Relaxed point defects in MgAlSiN3 (Cc)

Each is one defect in a periodic cell, named by the atoms that it adds and removes. Nearby atoms may have rearranged, and its site needn't be the most stable one. Unless it was free, the lattice is the bulk crystal's, which may come from another functional.

One N vacancy (Al16Mg16N47Si16, net moment 1 μB), relaxed in r2SCAN:
95
Lattice="0 10.886 0 -9.4396 -16.329 -0.1059 -6.1758 0 9.7486" pbc="T T T"
Mg -9.43 -15.836 -0.046
Si -6.246 -10.398 -0.026
Al -7.882 -7.746 0.017
Mg -4.698 -7.723 -0.021
Si -6.155 -4.987 -0.022
Mg -4.83 -2.269 0.038
Si -1.525 -2.247 0.02
Si -1.493 3.191 0.022
Mg -0.03 5.962 0.047
Al -7.849 -13.108 0.072
Al -3.157 -5.051 0.067
Al -3.166 0.399 0.075
N -6.381 -8.757 0.409
N -1.668 -0.609 0.469
N -1.657 4.828 0.47
N -9.504 -13.88 0.576
N -7.709 -11.233 0.592
N -9.542 -8.429 0.578
N -7.638 -5.881 0.576
N -4.764 -5.82 0.631
N -2.957 -3.178 0.622
N -4.826 -0.274 0.626
N -2.909 2.254 0.629
Mg -10.985 -11.365 2.387
Mg -10.987 -5.923 2.388
Si -7.771 -5.9 2.397
Mg -6.295 -3.188 2.354
Si -7.79 -0.43 2.408
Mg -6.264 2.252 2.431
Al -9.431 -8.563 2.46
Al -9.43 -3.121 2.455
Al -4.72 -0.404 2.505
Si -3.054 2.252 2.457
Al -4.693 5.022 2.507
Si -3.062 7.697 2.452
N -7.942 -2.085 2.842
N -7.932 -7.538 2.854
N -3.218 0.613 2.905
N -3.211 6.059 2.909
N -11.079 -13.319 3.012
N -9.212 -10.42 3.03
N -11.086 -7.874 3.01
N -6.348 -5.131 3.036
N -9.193 -4.976 3.007
N -4.498 -2.273 3.044
N -6.364 0.304 3.07
N -4.476 3.172 3.075
Mg -12.531 -15.855 4.823
Mg -12.531 -10.408 4.828
Si -9.315 -4.975 4.836
Al -10.969 -13.202 4.89
Si -9.325 -10.423 4.854
Al -10.973 -7.76 4.893
Mg -7.808 -7.685 4.88
Al -6.247 -5.025 4.931
Si -4.611 -2.261 4.885
Mg -7.811 -2.238 4.873
Si -4.599 3.183 4.896
Al -6.253 0.41 4.951
N -9.478 -8.782 5.293
N -9.478 -3.338 5.296
N -4.762 -0.622 5.335
N -4.763 4.823 5.343
N -12.619 -13.898 5.446
N -12.629 -8.453 5.44
N -10.733 -5.904 5.435
N -10.746 -11.353 5.468
N -7.893 -5.729 5.488
N -6.028 -3.178 5.5
N -7.902 -0.288 5.506
N -6.014 2.264 5.519
Mg -14.078 -11.375 7.268
Al -12.519 -8.572 7.324
Mg -14.071 -5.929 7.26
Si -10.853 -5.919 7.262
Mg -9.366 -3.204 7.332
Al -12.513 -3.145 7.314
Si -10.874 -0.472 7.299
Mg -9.344 2.232 7.313
Si -6.131 2.25 7.35
Si -6.147 7.701 7.328
Al -7.796 -0.411 7.389
Al -7.788 5.035 7.372
N -11.015 -7.558 7.707
N -11.043 -2.116 7.761
N -6.299 0.611 7.785
N -6.303 6.062 7.774
N -14.139 -13.337 7.926
N -12.296 -10.428 7.891
N -14.168 -7.876 7.885
N -9.439 -5.166 7.932
N -12.275 -4.999 7.862
N -7.572 -2.265 7.94
N -9.45 0.281 7.942
N -7.551 3.18 7.941
